Relaxed crystal structures

Na2SnSe3 (P21/c), relaxed in r2SCAN+rVV10:
{"group": "P2_1/c", "cell": {"a": 7.194, "b": 16.102, "c": 6.141, "beta": 112.78}, "sites": [["Na", "4e", 0.0496, 0.1652, 0.0108], ["Na", "4e", 0.2618, 0.5252, 0.1777], ["Sn", "4e", 0.4564, 0.1647, 0.6269], ["Se", "4e", 0.0886, 0.1446, 0.5323], ["Se", "4e", 0.3013, 0.551, 0.6796], ["Se", "4e", 0.4845, 0.6812, 0.2606]]}

Na2MgSnSe4 (P2/m), relaxed in r2SCAN+rVV10:
{"group": "P2/m", "cell": {"a": 6.773, "b": 3.952, "c": 7.231, "beta": 107.83}, "sites": [["Mg", "1a", 0, 0, 0], ["Sn", "1e", 0.5, 0.5, 0], ["Na", "1f", 0, 0.5, 0.5], ["Na", "1g", 0.5, 0, 0.5], ["Se", "2m", 0.7426, 0, 0.2244], ["Se", "2n", 0.2471, 0.5, 0.2161]]}

Na2CdSnSe4 (I-4), relaxed in r2SCAN+rVV10:
{"group": "I-4", "cell": {"a": 6.847, "c": 10.068}, "sites": [["Sn", "2a", 0, 0, 0], ["Na", "2b", 0, 0, 0.5], ["Cd", "2c", 0, 0.5, 0.25], ["Na", "2d", 0, 0.5, 0.75], ["Se", "8g", 0.2143, 0.2357, 0.1276]]}

Na2CdSnSe4 (I-42m), relaxed in r2SCAN+rVV10:
{"group": "I-42m", "cell": {"a": 5.928, "c": 13.689}, "sites": [["Cd", "2a", 0, 0, 0], ["Sn", "2b", 0, 0, 0.5], ["Na", "4d", 0, 0.5, 0.25], ["Se", "8i", 0.2596, 0.2596, 0.1124]]}

Na2HgSnSe4 (I-42m), relaxed in r2SCAN+rVV10:
{"group": "I-42m", "cell": {"a": 5.952, "c": 13.656}, "sites": [["Hg", "2a", 0, 0, 0], ["Sn", "2b", 0, 0, 0.5], ["Na", "4d", 0, 0.5, 0.25], ["Se", "8i", 0.2611, 0.2611, 0.113]]}

Na2HgSnSe4 (I-4), relaxed in r2SCAN+rVV10:
{"group": "I-4", "cell": {"a": 6.817, "c": 10.275}, "sites": [["Sn", "2a", 0, 0, 0], ["Na", "2b", 0, 0, 0.5], ["Hg", "2c", 0, 0.5, 0.25], ["Na", "2d", 0, 0.5, 0.75], ["Se", "8g", 0.2162, 0.2353, 0.1256]]}

Na2CdSnSe4 (Pmn21), relaxed in r2SCAN+rVV10:
{"group": "Pmn2_1", "cell": {"a": 8.374, "b": 8.176, "c": 7.083}, "sites": [["Na", "4b", 0.2425, 0.3375, 0.982], ["Cd", "2a", 0, 0.1405, 0.4785], ["Sn", "2a", 0, 0.8405, -0.0132], ["Se", "4b", 0.245, 0.678, 0.8845], ["Se", "2a", 0, 0.1253, 0.8542], ["Se", "2a", 0, 0.8436, 0.343]]}

Na2MgSnSe4 (Pmn21), relaxed in r2SCAN+rVV10:
{"group": "Pmn2_1", "cell": {"a": 8.299, "b": 8.207, "c": 6.95}, "sites": [["Na", "4b", 0.243, 0.3404, 0.982], ["Mg", "2a", 0, 0.1418, 0.4852], ["Sn", "2a", 0, 0.8429, -0.005], ["Se", "4b", 0.2493, 0.682, 0.8946], ["Se", "2a", 0, 0.1246, 0.8547], ["Se", "2a", 0, 0.8526, 0.3574]]}

Na2ZnSnSe4 (I-4), relaxed in r2SCAN+rVV10:
{"group": "I-4", "cell": {"a": 6.768, "c": 9.59}, "sites": [["Sn", "2a", 0, 0, 0], ["Na", "2b", 0, 0, 0.5], ["Zn", "2c", 0, 0.5, 0.25], ["Na", "2d", 0, 0.5, 0.75], ["Se", "8g", 0.2025, 0.2502, 0.1349]]}

Na2CdSnSe4 (Pc), relaxed in r2SCAN+rVV10:
{"group": "Pn", "cell": {"a": 9.484, "b": 7.324, "c": 6.989, "beta": 89.99}, "sites": [["Sn", "2a", 0.125, 0.8203, 0], ["Cd", "2a", 0.3718, 0.3147, -0.0027], ["Na", "2a", 0.119, 0.1678, 0.4792], ["Na", "2a", 0.3815, 0.6782, 0.4846], ["Se", "2a", 0.1157, 0.7954, 0.3611], ["Se", "2a", 0.3951, 0.3067, 0.3758], ["Se", "2a", 0.138, 0.1502, 0.8914], ["Se", "2a", 0.3487, 0.6633, 0.8904]]}

Na2CaSnSe4 (P2/m), relaxed in r2SCAN+rVV10:
{"group": "P2/m", "cell": {"a": 7.077, "b": 4.058, "c": 7.255, "beta": 108.42}, "sites": [["Ca", "1a", 0, 0, 0], ["Sn", "1e", 0.5, 0.5, 0], ["Na", "1f", 0, 0.5, 0.5], ["Na", "1g", 0.5, 0, 0.5], ["Se", "2m", 0.7301, 0, 0.2305], ["Se", "2n", 0.269, 0.5, 0.227]]}

Na2MgSnSe4 (P2/c), relaxed in r2SCAN+rVV10:
{"group": "P2/c", "cell": {"a": 7.26, "b": 7.876, "c": 6.799, "beta": 108.32}, "sites": [["Sn", "2e", 0, 0.1325, 0.25], ["Mg", "2e", 0, 0.6187, 0.25], ["Na", "2f", 0.5, 0.3795, 0.25], ["Na", "2f", 0.5, 0.8704, 0.25], ["Se", "4g", 0.2178, 0.1214, 0.9918], ["Se", "4g", 0.223, 0.6292, 0.9865]]}

Na2MgSnSe4 (C2/c), relaxed in r2SCAN+rVV10:
{"group": "C2/c", "cell": {"a": 14.553, "b": 7.876, "c": 6.791, "beta": 108.45}, "sites": [["Sn", "4e", 0, 0.1337, 0.25], ["Mg", "4e", 0, 0.6181, 0.25], ["Na", "8f", 0.2497, 0.3745, 0.2553], ["Se", "8f", 0.1087, 0.1217, 0.9911], ["Se", "8f", 0.1112, 0.6287, 0.989]]}
